Relaxed structures: Fm-3m RbCl(100) on Immm RbO(011)

6 cells of RbCl(100) on 7 of RbO(011), with [01-1] along [01-1]; the film is strained by +4.2% and −0.7% in the plane and −0.2% along its normal. The learned potential PET-MAD placed the film on the substrate, for up to three pairs of terminations. DFT then relaxed up to 6 Å on each side of the interface, with the rest of the substrate held and the rest of the film rigid, and the same atoms of each slab alone.

The strained slab of Fm-3m RbCl(100) alone (36 Cl and 36 Rb atoms), relaxed in r2SCAN+rVV10:
72
Lattice="0 9.2067 0 -14.4901 -4.6033 0 0 0 30.24" pbc="T T F"
Cl -11.759 -3.631 6.962
Rb -14.175 -1.335 6.971
Rb -9.338 -1.337 6.967
Rb -4.513 -1.34 6.978
Cl -11.759 0.966 6.966
Cl -6.931 0.97 6.964
Cl -2.098 0.97 6.964
Rb -14.171 3.275 6.971
Rb -9.348 3.267 6.968
Rb -4.513 3.269 6.966
Cl -6.932 5.565 6.971
Cl -2.1 5.572 6.954
Rb -11.749 -3.647 10.209
Cl -14.17 -1.351 10.198
Cl -9.332 -1.347 10.201
Cl -4.507 -1.341 10.211
Rb -11.74 0.941 10.209
Rb -2.082 0.941 10.208
Rb -6.923 0.962 10.207
Cl -14.163 3.255 10.206
Cl -9.337 3.262 10.208
Cl -4.507 3.256 10.204
Rb -6.914 5.566 10.215
Rb -2.092 5.554 10.202
Cl -11.751 -3.652 13.486
Rb -14.166 -1.35 13.486
Rb -9.336 -1.35 13.486
Rb -4.506 -1.35 13.486
Cl -11.751 0.952 13.486
Cl -6.921 0.952 13.486
Cl -2.091 0.952 13.486
Rb -14.166 3.253 13.486
Rb -9.336 3.254 13.486
Rb -4.506 3.253 13.486
Cl -6.921 5.555 13.486
Cl -2.091 5.555 13.486
Rb -11.751 -3.652 16.756
Cl -14.166 -1.35 16.756
Cl -9.336 -1.35 16.756
Cl -4.506 -1.35 16.756
Rb -11.751 0.952 16.756
Rb -6.921 0.952 16.756
Rb -2.091 0.952 16.756
Cl -14.166 3.253 16.756
Cl -9.336 3.254 16.756
Cl -4.506 3.253 16.756
Rb -6.921 5.555 16.756
Rb -2.091 5.555 16.756
Cl -11.757 -3.652 20.036
Rb -14.155 -1.341 20.031
Rb -9.325 -1.341 20.031
Rb -4.495 -1.341 20.031
Cl -11.757 0.951 20.036
Cl -6.927 0.951 20.036
Cl -2.097 0.952 20.036
Rb -14.155 3.262 20.031
Rb -9.325 3.262 20.031
Rb -4.495 3.262 20.031
Cl -6.927 5.555 20.036
Cl -2.097 5.555 20.036
Rb -11.752 -3.652 23.283
Cl -14.168 -1.352 23.286
Cl -9.338 -1.352 23.286
Cl -4.508 -1.352 23.286
Rb -11.752 0.952 23.283
Rb -6.922 0.952 23.283
Rb -2.091 0.952 23.283
Cl -14.168 3.251 23.286
Cl -9.338 3.251 23.286
Cl -4.508 3.251 23.286
Rb -6.922 5.555 23.283
Rb -2.091 5.555 23.283
